Relaxed surfaces of ZnSrF4 (I41/a)

Miller indices refer to the conventional cell with roughly a = 5.5 Å, c = 11.7 Å. A slab's termination, or an adsorbate's site, needn't be the most stable one. Unless it was free, the lattice is the bulk crystal's, which may come from another functional.

A (001) slab (16 F, 4 Sr and 4 Zn atoms), relaxed in r2SCAN:
24
Lattice="5.4444 0 0 0 5.4444 0 0 0 26.1149" pbc="T T F"
F 4.158 3.033 7.778
F 1.286 5.133 7.778
Sr 2.722 1.361 8.711
Zn 0 4.083 8.673
F 4.509 0.026 9.656
F 0.936 2.696 9.656
F 1.842 0.04 10.639
F 3.602 2.682 10.639
Sr 0 1.361 11.595
Zn 2.722 4.083 11.611
F 1.331 3.192 12.589
F 4.113 4.974 12.589
F 1.331 0.47 13.526
F 4.113 2.252 13.526
Zn 2.722 1.361 14.504
Sr 0 4.083 14.52
F 1.842 2.762 15.476
F 3.602 5.404 15.476
F 4.509 2.748 16.459
F 0.936 5.418 16.459
Zn 0 1.361 17.442
Sr 2.722 4.083 17.404
F 4.158 0.311 18.337
F 1.286 2.411 18.337

A (112) slab (32 F, 8 Sr and 8 Zn atoms), relaxed in r2SCAN:
48
Lattice="6.9769 0 0 0 7.6995 0 0 0 27.6757" pbc="T T F"
F 4.943 7.465 7.673
F 4.749 2.811 8.314
F 1.984 1.361 8.683
F 2.013 4.539 8.708
Sr 6.396 1.102 8.897
Sr 3.153 6.807 8.946
Zn 3.046 2.923 9.053
F 0.627 6.693 9.12
Zn 6.964 4.994 9.569
F 5.054 5.357 9.841
F 0.071 3.166 10.019
F 4.454 0.704 10.384
F 3.051 3.211 10.991
F 0.228 0.662 11.428
F 2.701 6.378 11.363
F 0.091 5.216 11.75
Sr 4.486 4.831 12.176
Zn 1.084 6.862 12.244
Zn 4.519 0.972 12.27
Sr 0.992 2.86 12.258
F 5.49 2.596 12.61
F 2.703 1.178 12.98
F 5.066 7.025 13.107
F 2.421 4.505 13.541
F 0.911 7.044 14.135
F 5.244 4.524 14.569
F 0.63 2.672 14.696
F 4.82 1.253 15.066
Sr 2.34 0.99 15.417
Zn 5.791 2.877 15.406
Zn 2.248 4.688 15.432
Sr 5.823 6.718 15.5
F 3.242 6.333 15.926
F 3.105 3.188 16.248
F 0.631 5.171 16.313
F 0.282 0.638 16.685
F 5.856 3.145 17.292
F 3.261 0.684 17.657
F 5.256 6.192 17.835
Zn 3.345 6.555 18.107
Zn 0.286 0.927 18.623
F 2.705 4.857 18.556
Sr 0.18 4.742 18.73
Sr 3.914 2.748 18.779
F 1.348 2.489 18.993
F 1.32 7.01 18.967
F 5.561 1.039 19.362
F 5.367 4.084 20.003

A (123) slab (40 F, 10 Sr and 10 Zn atoms), relaxed in r2SCAN:
60
Lattice="6.9769 0 0 -2.1242 11.9872 0 0 0 26.5388" pbc="T T F"
F 0.582 2.6 7.915
F 0.241 5.857 8.138
F 4.614 3.948 8.2
Sr 2.038 4.223 8.721
Zn 5.518 5.528 8.848
F 3.653 6.19 9.058
Sr 5.709 2.032 9.181
F 3.12 2.078 9.448
F 2.45 11.836 9.712
F 5.123 9.785 9.868
F -0.185 4.123 10.197
Zn 2.514 0.642 10.452
F 0.533 0.838 10.493
F 5.792 6.588 10.54
Zn 3.509 10.446 10.531
F 2.376 8.863 10.641
F 2.748 4.407 11.134
Sr -0.03 8.665 11.06
Sr 3.477 6.81 11.431
F 0.421 11.003 11.42
F 5.113 2.365 11.591
Zn -0.135 5.041 11.92
F 1.073 6.545 11.943
F 3.395 11.202 12.323
F 2.514 1.506 12.383
Zn 3.608 3.227 12.397
F 4.922 8.66 12.402
F 5.025 5.178 12.66
Sr -0.089 1.226 12.847
F 0.467 3.615 13.104
F 0.741 8.963 13.435
Sr 1.298 11.351 13.691
F 3.16 7.399 13.879
F 3.263 3.918 14.136
Zn 4.578 9.351 14.142
F 4.79 1.376 14.216
F -1.306 11.072 14.155
F 0.135 6.033 14.596
Zn 1.344 7.537 14.619
F 3.073 10.213 14.948
F 0.787 1.575 15.119
Sr 4.709 5.768 15.108
F 5.437 8.17 15.404
Sr 1.239 3.913 15.479
F 5.81 3.715 15.898
Zn 4.676 2.132 16.008
F 2.393 5.99 15.999
F 0.675 11.74 16.046
Zn -1.306 11.936 16.087
F 1.393 8.454 16.342
F 3.063 2.793 16.671
F 5.736 0.742 16.826
F 5.065 10.5 17.091
Sr 2.476 10.546 17.358
F 4.532 6.388 17.48
Zn 2.667 7.05 17.69
Sr -0.83 8.355 17.818
F 3.572 8.63 18.339
F 0.968 6.721 18.401
F 0.626 9.978 18.624

A (101) slab (24 F, 6 Sr and 6 Zn atoms), relaxed in r2SCAN:
36
Lattice="5.4444 0 0 -2.7222 6.4239 0 0 0 29.7394" pbc="T T F"
F -0.456 2.683 7.851
Zn 4.011 1.288 8.645
F -0.032 6.196 8.633
F 2.466 6.184 8.88
Sr 1.054 4.097 9.2
F 2.497 2.222 9.437
F -0.31 2.259 10.498
Sr 1.291 0.301 10.603
F 2.919 4.454 11.071
F 0.241 5.045 11.336
Zn 3.911 3.007 11.839
F 2.64 1.598 12.192
F -0.058 0.299 12.68
Zn 1.338 5.351 12.912
F -0.455 3.14 13.424
F 2.272 3.934 13.828
F -0.044 5.935 14.138
Sr 1.331 1.62 14.276
Sr -1.331 4.306 15.464
F -2.678 6.415 15.601
F 3.172 1.993 15.912
F 0.455 2.787 16.316
Zn 4.107 0.576 16.827
F 0.058 5.628 17.06
F 2.805 4.328 17.548
Zn 1.534 2.92 17.9
F -0.241 0.882 18.403
F 2.525 1.473 18.668
Sr -1.291 5.626 19.136
F 0.31 3.667 19.241
F 2.948 3.704 20.302
Sr 4.39 1.83 20.54
F 0.256 6.167 20.859
Zn 1.434 4.639 21.095
F 2.754 6.154 21.106
F 0.456 3.243 21.889
